Relaxed structures from a DFT study of Ga on Si's site next to Ga on Si's site in Si (Fd-3m)

They can include metastable forms and reference structures, such as a clean host or a free molecule. Learned potentials proposed many of the starting structures, and made any amorphous part.

A periodic cell (Ga2Si254), relaxed in HSE06:
256
Lattice="-10.8781 10.8781 10.8781 10.8781 -10.8781 10.8781 10.8781 10.8781 -10.8781" pbc="T T T"
Si 9.518 9.52 -9.519
Si 10.883 8.165 -8.16
Si 9.526 6.809 -6.8
Si 6.8 14.953 -6.796
Si 5.441 5.444 -5.438
Si 8.15 8.16 -5.449
Si 8.159 13.594 -5.44
Si 5.442 16.293 -5.417
Si 4.084 4.085 -4.073
Si 9.521 4.081 -4.078
Si 6.798 6.802 -4.078
Si 12.235 6.798 -4.084
Si 9.503 9.52 -4.094
Si 6.788 12.237 -4.087
Si 4.078 14.942 -4.064
Si 5.441 2.721 -2.714
Si 16.319 2.724 -2.718
Si 2.718 5.442 -2.717
Si 8.155 5.438 -2.721
Si 13.592 5.433 -2.725
Si 5.437 8.16 -2.719
Si 10.856 8.155 -2.743
Si 2.718 10.876 -2.719
Si 8.143 10.877 -2.734
Si 5.438 13.588 -2.711
Si 2.72 16.302 -2.704
Si 4.078 1.361 -1.359
Si 14.959 1.361 -1.361
Si 6.798 4.08 -1.356
Si 12.235 4.074 -1.361
Si 4.078 6.8 -1.358
Si 9.514 6.796 -1.362
Si 14.936 6.801 -1.358
Si 6.796 9.518 -1.36
Si 12.201 9.52 -1.395
Si 4.078 12.232 -1.354
Si 9.494 12.241 -1.382
Si 6.795 14.958 -1.359
Si 9.526 1.359 -1.35
Si 1.36 14.949 -1.35
Si 10.883 -0.001 0.007
Si 16.316 0.001 0
Si 2.717 2.721 -0.001
Si 8.15 2.71 0.001
Si 13.598 2.719 -0.001
Si 5.437 5.44 0.001
Si 10.856 5.415 -0.003
Si 13.491 8.133 -0.025
Si 2.718 8.159 0
Si 8.156 8.157 -0.002
Si 0 10.877 -0.001
Si 5.439 10.876 0.003
Si 10.842 10.876 -0.036
Si 2.72 13.592 0.007
Si 8.153 13.599 -0.002
Si 0.009 16.325 0.001
Si 4.079 -1.36 1.36
Si 9.518 -1.36 1.362
Si 14.957 -1.359 1.36
Si 1.359 1.36 1.359
Si 6.793 1.353 1.361
Si 12.24 1.36 1.362
Si 17.678 1.361 1.358
Si -1.358 4.077 1.359
Si 4.077 4.079 1.359
Si 9.503 4.064 1.361
Si 14.955 4.078 1.362
Si 1.358 6.797 1.358
Si 6.796 6.798 1.36
Si 12.201 6.763 1.362
Si -1.359 9.52 1.362
Si 4.078 9.518 1.36
Si 9.514 9.517 1.358
Si 1.359 12.235 1.362
Si 6.798 12.239 1.361
Si -1.345 14.972 1.361
Si 4.079 14.957 1.362
Si 1.366 17.683 1.361
Si 5.438 -2.719 2.721
Si 10.876 -2.721 2.722
Si 2.719 0 2.719
Si 8.158 -0.002 2.72
Si 13.597 0 2.72
Si 19.036 0.001 2.718
Si 0.001 2.718 2.719
Si 5.432 2.714 2.719
Si 10.877 2.717 2.72
Si 16.318 2.719 2.719
Si -2.714 5.433 2.725
Si 2.718 5.44 2.718
Si 8.143 5.424 2.719
Si 13.596 5.435 2.721
Si 10.842 8.123 2.718
Si 0 8.158 2.719
Si 5.439 8.162 2.718
Si -2.716 10.88 2.721
Si 2.719 10.878 2.72
Si 8.157 10.876 2.718
Si 0.002 13.598 2.72
Si 5.44 13.599 2.722
Si -2.705 16.332 2.719
Si 2.721 16.318 2.72
Si 4.081 -4.081 4.081
Si 9.519 -4.084 4.082
Si 14.956 -4.079 4.081
Si 1.362 -1.358 4.08
Si 6.8 -1.362 4.08
Si 12.238 -1.361 4.079
Si 17.671 -1.359 4.073
Si -1.36 1.359 4.078
Si 4.077 1.357 4.08
Si 9.518 1.358 4.078
Si 14.955 1.36 4.077
Si 1.36 4.079 4.078
Si 6.788 4.071 4.079
Si 12.235 4.077 4.082
Si -1.355 6.798 4.082
Si 4.078 6.805 4.073
Si 9.494 6.777 4.083
Si 14.955 6.763 4.115
Si 12.212 9.412 4.105
Si -4.044 9.52 4.116
Si 1.359 9.521 4.077
Si 6.798 9.52 4.081
Si -1.358 12.24 4.082
Si 4.08 12.238 4.079
Si -4.058 14.981 4.083
Si 1.361 14.957 4.078
Si 5.441 -5.438 5.443
Si 2.72 -2.721 5.439
Si 8.157 -2.722 5.443
Si 13.595 -2.721 5.441
Si -0.001 0 5.437
Si 5.44 -0.001 5.438
Si 10.879 0 5.438
Si 16.31 -0.001 5.434
Si 2.719 2.72 5.437
Si 8.159 2.719 5.436
Si 13.597 2.717 5.44
Si 0.003 5.438 5.439
Si 5.438 5.447 5.429
Si 10.875 5.435 5.442
Si 2.72 8.165 5.434
Si 8.153 8.156 5.441
Si 0.002 10.878 5.44
Si 5.44 10.881 5.441
Si 10.879 10.857 5.438
Si -2.716 13.6 5.442
Si 2.719 13.597 5.438
Si 0 16.316 5.436
Si 13.599 8.123 5.475
Si -2.696 8.155 5.461
Si -5.404 10.876 5.475
Si 6.792 -4.073 6.81
Si 12.235 -4.084 6.798
Si 4.077 -1.358 6.798
Si 9.52 -1.361 6.796
Si 14.955 -1.36 6.798
Si 1.357 1.362 6.797
Si 6.8 1.362 6.794
Si 12.238 1.358 6.799
Si -1.361 4.081 6.796
Si 4.078 4.094 6.784
Si 9.517 4.076 6.8
Si -4.077 6.796 6.803
Si 1.36 6.809 6.791
Si 6.795 6.8 6.8
Si 12.234 6.777 6.823
Si -6.798 9.517 6.803
Si -1.345 9.52 6.814
Si 4.08 9.52 6.798
Si 9.512 9.513 6.805
Si -4.058 12.241 6.823
Si 1.361 12.237 6.799
Si 6.802 12.241 6.798
Si 4.08 14.955 6.797
Si 5.442 2.742 8.135
Si 2.72 5.454 8.144
Si 8.156 -5.437 8.16
Si 5.428 -2.709 8.174
Si 10.873 -2.722 8.16
Si 2.717 0.002 8.155
Si 8.164 0.006 8.152
Si -0.003 2.722 8.155
Si 10.881 2.719 8.158
Si -2.719 5.438 8.162
Si 8.159 5.442 8.158
Si -5.437 8.157 8.161
Si 0.009 8.16 8.167
Si 5.438 8.16 8.159
Si 10.876 8.156 8.164
Si -8.157 10.876 8.16
Si -2.705 10.877 8.174
Si 2.721 10.879 8.159
Si 8.156 10.88 8.161
Si 0 13.594 8.158
Si 9.519 -9.516 9.514
Si 6.792 -6.788 9.524
Si 12.235 -6.8 9.514
Si 9.507 -4.073 9.524
Si 12.236 -1.362 9.517
Si 6.797 -1.339 9.52
Si 4.077 1.396 9.483
Si 9.523 1.362 9.517
Si 1.356 4.103 9.497
Si 6.801 4.083 9.516
Si -6.799 6.798 9.521
Si -1.361 6.802 9.519
Si 4.079 6.801 9.518
Si 9.517 6.8 9.522
Si -9.52 9.52 9.519
Si -4.079 9.518 9.521
Si 1.366 9.52 9.524
Si 6.797 9.519 9.52
Si 2.721 2.755 10.842
Si 10.876 -10.876 10.877
Si 8.157 -8.154 10.876
Si 5.428 -5.424 10.889
Si 10.873 -5.438 10.876
Si 8.143 -2.709 10.889
Si 5.464 0.106 10.852
Si 8.182 2.742 10.875
Si -5.441 5.44 10.88
Si -0.002 5.444 10.876
Si 5.441 5.442 10.876
Si -8.157 8.162 10.878
Si -2.721 8.16 10.88
Si 2.721 8.158 10.881
Si 8.158 8.16 10.879
Si -5.442 10.876 10.878
Ga 4.278 -1.559 12.038
Si 1.334 1.385 12.132
Si 6.834 1.396 12.24
Si -1.366 4.085 12.233
Si 4.08 4.083 12.236
Si -4.081 6.8 12.239
Si 1.358 6.8 12.239
Si 6.799 6.801 12.238
Si 6.797 -4.077 12.259
Si 0.001 2.718 13.577
Si 5.475 2.755 13.596
Si -2.722 5.441 13.599
Si 2.721 5.44 13.596
Si 5.436 8.158 13.596
Si 5.464 -2.745 13.704
Ga 2.52 0.199 13.797
Si -1.345 1.349 14.947
Si 1.37 4.064 14.947
Si 4.185 1.385 14.983
Si -4.076 4.078 14.96
Si -2.709 2.714 16.312
Si 2.74 2.718 16.316
Si 0.005 5.428 16.311
Si 1.37 1.349 17.662
Si -1.359 4.078 17.675
Si 0.005 2.714 19.026

A periodic cell (Ga2Si254, charge -1, net moment 1 μB), relaxed in HSE06:
256
Lattice="-10.8781 10.8781 10.8781 10.8781 -10.8781 10.8781 10.8781 10.8781 -10.8781" pbc="T T T"
Si 9.519 9.52 -9.519
Si 10.883 8.164 -8.159
Si 8.158 10.879 -8.16
Si 9.525 6.807 -6.8
Si 5.44 5.44 -5.437
Si 10.879 5.439 -5.441
Si 8.152 8.16 -5.447
Si 8.158 13.596 -5.44
Si 5.437 16.301 -5.424
Si 4.077 4.087 -4.071
Si 9.519 4.079 -4.079
Si 6.797 6.8 -4.08
Si 12.236 6.797 -4.08
Si 9.506 9.518 -4.091
Si 6.791 12.237 -4.086
Si 4.079 14.946 -4.067
Si 5.44 2.721 -2.718
Si 10.879 2.718 -2.719
Si 16.32 2.723 -2.719
Si 2.72 5.445 -2.714
Si 8.157 5.439 -2.72
Si 13.599 5.431 -2.728
Si 5.438 8.16 -2.718
Si 10.863 8.16 -2.736
Si 2.718 10.877 -2.719
Si 8.147 10.879 -2.731
Si 5.437 13.59 -2.713
Si 2.719 16.305 -2.708
Si 9.525 1.359 -1.352
Si 14.958 1.362 -1.36
Si 6.797 4.079 -1.358
Si 12.236 4.078 -1.361
Si 4.078 6.803 -1.356
Si 9.517 6.797 -1.361
Si 14.932 6.799 -1.359
Si 6.799 9.518 -1.359
Si 12.214 9.511 -1.377
Si 4.079 12.232 -1.354
Si 9.502 12.237 -1.375
Si 1.361 14.951 -1.352
Si 6.797 14.957 -1.358
Si 10.883 0 0.006
Si 16.315 0.001 0.002
Si 2.718 2.72 -0.002
Si 8.152 2.712 0.001
Si 13.599 2.722 0
Si 5.438 5.44 0.001
Si 10.863 5.423 0.001
Si 13.536 8.141 -0.018
Si 2.718 8.161 0.002
Si 8.162 8.16 0.001
Si 5.441 10.877 0.003
Si 10.86 10.885 -0.024
Si 2.72 13.592 0.006
Si 0.007 16.324 0.001
Si 4.078 -1.359 1.36
Si 9.519 -1.361 1.361
Si 14.956 -1.36 1.361
Si 1.362 1.358 1.359
Si 6.793 1.354 1.36
Si 12.24 1.362 1.362
Si 17.677 1.362 1.359
Si -1.354 4.073 1.361
Si 4.078 4.079 1.359
Si 9.506 4.068 1.359
Si 14.955 4.084 1.361
Si 1.357 6.798 1.359
Si 6.799 6.799 1.359
Si 12.214 6.781 1.353
Si 4.079 9.519 1.361
Si 9.525 9.518 1.359
Si 1.357 12.235 1.361
Si 6.801 12.238 1.361
Si -1.349 14.969 1.359
Si 4.08 14.957 1.361
Si 1.365 17.682 1.36
Si 5.436 -2.717 2.721
Si 10.877 -2.722 2.721
Si 2.72 -0.001 2.72
Si 8.158 -0.001 2.721
Si 13.598 0 2.719
Si 0.004 2.715 2.719
Si 5.433 2.714 2.719
Si 10.878 2.72 2.72
Si 16.317 2.722 2.718
Si -2.712 5.431 2.718
Si 2.718 5.44 2.718
Si 8.147 5.427 2.72
Si 13.597 5.446 2.72
Si 10.86 8.135 2.726
Si -0.003 8.158 2.718
Si 5.441 8.162 2.718
Si 2.719 10.878 2.719
Si 8.163 10.877 2.718
Si -0.001 13.597 2.72
Si 5.441 13.598 2.721
Si -2.708 16.329 2.72
Si 2.721 16.318 2.721
Si 4.08 -4.08 4.082
Si 9.518 -4.083 4.082
Si 1.362 -1.358 4.081
Si 6.799 -1.361 4.082
Si 12.24 -1.361 4.077
Si 17.671 -1.359 4.074
Si -1.359 1.359 4.079
Si 4.077 1.357 4.081
Si 9.519 1.36 4.078
Si 14.955 1.362 4.077
Si -4.078 4.078 4.081
Si 1.361 4.078 4.079
Si 6.791 4.073 4.078
Si 12.239 4.083 4.078
Si -1.359 6.797 4.081
Si 4.079 6.804 4.074
Si 9.502 6.784 4.078
Si 14.964 6.781 4.103
Si -4.062 9.511 4.103
Si 1.357 9.52 4.076
Si 6.801 9.52 4.08
Si 12.219 9.457 4.098
Si -1.364 12.237 4.078
Si 4.08 12.236 4.077
Si -4.065 14.974 4.078
Si 1.36 14.956 4.078
Si 5.441 -5.439 5.443
Si 2.721 -2.72 5.442
Si 8.158 -2.722 5.443
Si 13.596 -2.722 5.44
Si 0 0.001 5.44
Si 5.439 -0.001 5.442
Si 10.882 -0.001 5.435
Si 16.311 0 5.434
Si 2.719 2.719 5.44
Si 8.158 2.718 5.438
Si 13.597 2.72 5.439
Si 0.001 5.439 5.438
Si 5.437 5.446 5.431
Si 10.876 5.438 5.441
Si 2.719 8.164 5.434
Si 8.157 8.157 5.441
Si -0.001 10.879 5.439
Si 5.441 10.88 5.44
Si 10.878 10.853 5.439
Si -2.719 13.599 5.441
Si 2.72 13.594 5.435
Si 13.59 8.135 5.457
Si -2.704 8.16 5.454
Si -5.415 10.885 5.457
Si 6.792 -4.073 6.81
Si 12.235 -4.083 6.799
Si 4.077 -1.358 6.804
Si 9.524 -1.359 6.793
Si 14.956 -1.361 6.798
Si 1.361 1.359 6.802
Si 6.8 1.361 6.798
Si 12.239 1.359 6.798
Si -1.36 4.079 6.798
Si 4.079 4.091 6.787
Si 9.518 4.078 6.799
Si -4.078 6.797 6.8
Si 1.361 6.807 6.792
Si 6.797 6.8 6.799
Si 12.239 6.784 6.815
Si -1.349 9.518 6.811
Si 4.08 9.52 6.798
Si 9.51 9.52 6.807
Si -4.065 12.237 6.815
Si 1.36 12.237 6.798
Si 6.802 12.241 6.799
Si 4.078 14.952 6.793
Si 5.437 2.735 8.142
Si 2.719 5.451 8.147
Si 8.157 -5.438 8.16
Si 5.431 -2.712 8.176
Si 10.874 -2.722 8.159
Si 2.719 0 8.166
Si 8.166 -0.001 8.151
Si -0.002 2.721 8.158
Si 10.879 2.718 8.159
Si -2.72 5.439 8.16
Si 8.158 5.44 8.159
Si -5.441 8.16 8.155
Si 0.007 8.16 8.165
Si 5.437 8.159 8.16
Si 10.876 8.157 8.16
Si -2.708 10.879 8.17
Si 2.721 10.879 8.159
Si 8.152 10.877 8.165
Si 9.518 -9.516 9.515
Si 6.792 -6.788 9.525
Si 12.235 -6.799 9.515
Si 9.507 -4.073 9.525
Si 12.235 -1.361 9.518
Si 6.798 -1.335 9.519
Si 4.086 1.384 9.501
Si 9.519 1.362 9.517
Si 1.361 4.096 9.503
Si 6.8 4.08 9.517
Si -6.799 6.799 9.518
Si -1.36 6.8 9.52
Si 4.079 6.798 9.519
Si 9.518 6.8 9.52
Si -4.08 9.518 9.518
Si 1.365 9.519 9.524
Si 6.794 9.519 9.523
Si -6.801 12.238 9.516
Si 10.877 -10.877 10.876
Si 8.158 -8.155 10.875
Si 5.431 -5.422 10.886
Si 10.874 -5.439 10.875
Si 8.141 -2.712 10.886
Si 10.875 -0.001 10.878
Si 5.457 0.061 10.86
Si -2.721 2.721 10.877
Si 2.712 2.737 10.854
Si 8.175 2.735 10.88
Si -5.441 5.44 10.878
Si -0.002 5.44 10.877
Si 5.438 5.436 10.879
Si -8.157 8.162 10.876
Si -2.721 8.16 10.878
Si 2.721 8.157 10.881
Si 8.157 8.159 10.879
Si -5.442 10.877 10.876
Ga 4.15 -1.43 12.167
Si 9.513 -1.358 12.24
Si 1.341 1.378 12.177
Si 6.816 1.384 12.231
Si -1.368 4.087 12.239
Si 4.079 4.072 12.238
Si -4.084 6.803 12.239
Si 1.359 6.796 12.239
Si 6.798 6.798 12.238
Si 6.798 -4.079 12.263
Si 8.151 0 13.598
Si 0 2.719 13.573
Si 5.463 2.737 13.605
Si -2.726 5.445 13.597
Si 2.721 5.434 13.596
Si 5.436 8.157 13.596
Si 5.457 -2.738 13.659
Ga 2.648 0.071 13.669
Si -1.343 1.352 14.95
Si 1.367 4.062 14.95
Si 4.14 1.378 14.976
Si -4.076 4.079 14.96
Si 4.077 6.796 14.958
Si -2.709 2.713 16.311
Si 2.744 2.719 16.317
Si 0.006 5.428 16.311
Si 4.079 -1.36 17.67
Si 1.367 1.352 17.66
Si -1.359 4.078 17.676
Si 2.721 -0.002 19.032
Si 0.006 2.713 19.026
Si 1.359 -1.358 20.394

A periodic cell (Ga2Si254, charge -2), relaxed in HSE06:
256
Lattice="-10.8781 10.8781 10.8781 10.8781 -10.8781 10.8781 10.8781 10.8781 -10.8781" pbc="T T T"
Si 10.883 8.165 -8.16
Si 8.158 10.878 -8.16
Si 9.528 6.809 -6.799
Si 6.798 9.518 -6.799
Si 5.44 5.436 -5.438
Si 10.879 5.441 -5.437
Si 8.16 8.16 -5.437
Si 6.797 6.798 -4.08
Si 12.236 6.8 -4.075
Si 9.519 9.518 -4.075
Si 6.794 12.236 -4.084
Si 4.08 14.961 -4.078
Si 2.721 5.445 -2.712
Si 8.16 5.441 -2.718
Si 13.6 5.431 -2.726
Si 5.434 8.16 -2.724
Si 10.882 8.163 -2.71
Si 2.719 10.879 -2.72
Si 8.151 10.881 -2.726
Si 5.437 13.598 -2.721
Si 2.712 16.299 -2.702
Si 9.523 1.358 -1.356
Si 14.955 1.362 -1.358
Si 1.357 4.087 -1.354
Si 6.797 4.078 -1.361
Si 12.235 4.073 -1.367
Si 4.077 6.804 -1.356
Si 9.518 6.799 -1.357
Si 14.949 6.793 -1.365
Si 1.358 9.519 -1.36
Si 6.792 9.516 -1.367
Si 4.081 12.236 -1.358
Si 9.512 12.23 -1.365
Si 1.362 14.943 -1.346
Si 10.882 0.001 0.004
Si 16.307 0 0.01
Si 2.72 2.718 -0.004
Si 8.16 2.72 0.001
Si 13.598 2.724 0.001
Si 0.001 5.443 0.005
Si 5.439 5.441 0.001
Si 10.886 5.434 -0.005
Si 2.72 8.163 0.004
Si 8.153 8.167 -0.005
Si 5.443 10.879 0.001
Si 2.719 13.588 0.01
Si 9.522 -1.36 1.364
Si 14.951 -1.361 1.366
Si 1.36 1.357 1.356
Si 6.796 1.358 1.358
Si 12.238 1.363 1.362
Si 17.674 1.362 1.361
Si -1.356 4.075 1.361
Si 4.077 4.077 1.358
Si 9.516 4.083 1.358
Si 14.952 4.088 1.364
Si 1.358 6.803 1.364
Si 6.801 6.797 1.358
Si 12.222 6.803 1.355
Si 4.082 9.519 1.362
Si 9.522 9.503 1.355
Si 1.358 12.232 1.366
Si 6.807 12.233 1.364
Si 4.081 14.955 1.361
Si 1.36 17.678 1.357
Si 5.434 -2.715 2.719
Si 2.717 -0.002 2.718
Si 8.158 0.001 2.72
Si 13.595 0.001 2.721
Si 0.004 2.715 2.719
Si 5.428 2.71 2.72
Si 10.878 2.726 2.721
Si 16.316 2.724 2.719
Si -2.714 5.432 2.717
Si 2.72 5.439 2.72
Si 8.14 5.421 2.726
Si 13.595 5.456 2.721
Si 10.856 8.137 2.716
Si -0.004 8.161 2.72
Si 5.445 8.159 2.721
Si 2.72 10.876 2.721
Si 8.175 10.876 2.721
Si -0.004 13.597 2.72
Si 5.443 13.597 2.719
Si -2.706 16.331 2.722
Si 2.719 16.318 2.719
Si 4.074 -4.075 4.08
Si 1.361 -1.358 4.081
Si 6.798 -1.359 4.08
Si 12.239 -1.361 4.077
Si -1.356 1.355 4.08
Si 4.073 1.354 4.081
Si 9.518 1.363 4.078
Si 14.954 1.363 4.078
Si -4.072 4.073 4.082
Si 1.36 4.079 4.08
Si 6.784 4.065 4.077
Si 12.238 4.089 4.079
Si -1.364 6.8 4.08
Si 4.082 6.8 4.078
Si 9.504 6.785 4.056
Si 1.358 9.52 4.077
Si 6.808 9.519 4.079
Ga 12.227 9.508 4.089
Si -1.366 12.237 4.078
Si 4.082 12.236 4.078
Si -4.062 14.975 4.072
Si 1.358 14.957 4.079
Si 5.434 -5.435 5.438
Si 2.718 -2.717 5.443
Si 8.16 -2.721 5.437
Si 13.596 -2.723 5.437
Si 0.002 -0.001 5.443
Si 5.438 -0.001 5.442
Si 10.884 0.002 5.433
Si 16.312 0.001 5.435
Si -2.716 2.715 5.438
Si 2.718 2.719 5.442
Si 8.157 2.721 5.44
Si 13.596 2.726 5.438
Si -0.002 5.441 5.437
Si 5.44 5.438 5.44
Si 10.879 5.453 5.438
Si -2.729 8.163 5.434
Si 2.72 8.165 5.433
Si 8.172 8.16 5.438
Si -5.444 10.894 5.444
Si -0.004 10.877 5.437
Si 5.445 10.877 5.438
Si -2.723 13.599 5.441
Si 2.72 13.593 5.435
Si 13.6 8.137 5.46
Si 10.856 10.882 5.46
Si 14.949 -6.794 6.804
Si 6.797 -4.078 6.799
Si 12.237 -4.083 6.798
Si 4.078 -1.359 6.805
Si 9.528 -1.359 6.789
Si 14.953 -1.36 6.795
Si 1.36 1.359 6.805
Si 6.799 1.361 6.8
Si 12.238 1.363 6.798
Si -1.359 4.078 6.799
Si 4.08 4.08 6.8
Si 9.523 4.086 6.794
Si -4.083 6.799 6.799
Si 1.36 6.809 6.789
Si 6.804 6.804 6.794
Si 12.261 6.785 6.813
Si -6.794 9.503 6.794
Si -1.364 9.518 6.798
Si 4.082 9.519 6.798
Si 9.504 9.542 6.813
Si -4.075 12.23 6.804
Si 1.358 12.234 6.795
Si 6.801 12.24 6.8
Si -1.361 14.956 6.798
Si 4.077 14.953 6.794
Si 8.172 -0.003 8.144
Si 2.716 5.453 8.144
Si 10.879 8.16 8.145
Si 10.886 -8.153 8.163
Si 8.16 -5.44 8.157
Si 5.44 -2.721 8.162
Si 10.879 -2.721 8.156
Si 2.719 0 8.169
Si -0.002 2.721 8.162
Si 5.434 2.715 8.165
Si 10.876 2.721 8.16
Si -2.721 5.441 8.157
Si 8.158 5.439 8.158
Si -5.434 8.167 8.163
Si -0.002 8.16 8.156
Si 5.44 8.157 8.16
Si -2.714 10.881 8.166
Si 2.72 10.878 8.158
Si 8.14 10.871 8.176
Si -5.44 13.598 8.156
Si 0.001 13.593 8.154
Si 5.439 13.597 8.157
Si 9.516 -9.517 9.515
Si 6.797 -6.798 9.52
Si 9.517 -4.078 9.52
Si 1.361 -1.358 9.535
Si 6.816 -1.353 9.501
Si 4.078 1.359 9.532
Si 9.516 1.361 9.517
Si -4.079 4.078 9.52
Si 1.366 4.097 9.5
Si 6.798 4.079 9.519
Si -6.798 6.797 9.515
Si -1.359 6.798 9.52
Si 4.08 6.798 9.517
Si 9.523 6.804 9.512
Si -4.072 9.516 9.524
Si 1.36 9.518 9.519
Si 6.784 9.521 9.533
Si -6.804 12.233 9.509
Si 8.159 -8.16 10.877
Si 5.438 -5.436 10.878
Si 2.734 -2.724 10.883
Si 8.155 -2.721 10.877
Si -0.005 0.015 10.883
Si 5.452 -0.023 10.864
Si 10.874 -0.001 10.879
Si -2.717 2.719 10.878
Si 2.695 2.733 10.864
Si 8.152 2.715 10.883
Si -5.441 5.441 10.877
Si -0.002 5.436 10.876
Si 5.434 5.433 10.883
Si 10.876 5.438 10.877
Si -8.16 8.159 10.872
Si -2.716 8.16 10.883
Si 2.718 8.156 10.879
Si 8.157 8.157 10.877
Si -5.441 10.879 10.874
Si 6.803 -4.085 12.246
Si 4.1 -1.363 12.217
Si 9.512 -1.359 12.239
Si 1.356 1.381 12.217
Si 6.784 1.359 12.239
Si -1.366 4.084 12.246
Si 4.078 4.065 12.239
Si 9.517 4.08 12.236
Si -4.084 6.804 12.239
Si 1.36 6.793 12.239
Si 6.799 6.798 12.236
Si -6.802 9.519 12.234
Si 9.518 9.519 12.235
Si 5.434 -2.724 13.582
Ga 2.729 0.01 13.588
Si 8.148 0 13.598
Si -0.005 2.715 13.582
Si 5.452 2.733 13.621
Si -2.728 5.445 13.595
Si 2.719 5.429 13.598
Si 0.002 8.155 13.599
Si 5.438 8.156 13.599
Si 4.084 -4.075 14.973
Si 6.781 -1.358 14.956
Si -1.356 1.365 14.973
Si 4.1 1.381 14.961
Si -4.086 4.087 14.96
Si 1.361 4.062 14.956
Si -1.359 6.795 14.958
Si 4.078 6.793 14.956
Si 5.444 -5.444 16.309
Si -2.725 2.725 16.309
Si 2.734 2.715 16.322
Si 0.004 5.43 16.312
Si 1.344 1.365 17.672
Si -1.36 4.076 17.677
Si 2.717 -0.002 19.02
Si 1.36 -1.359 20.386
Si 0 -0.001 21.75
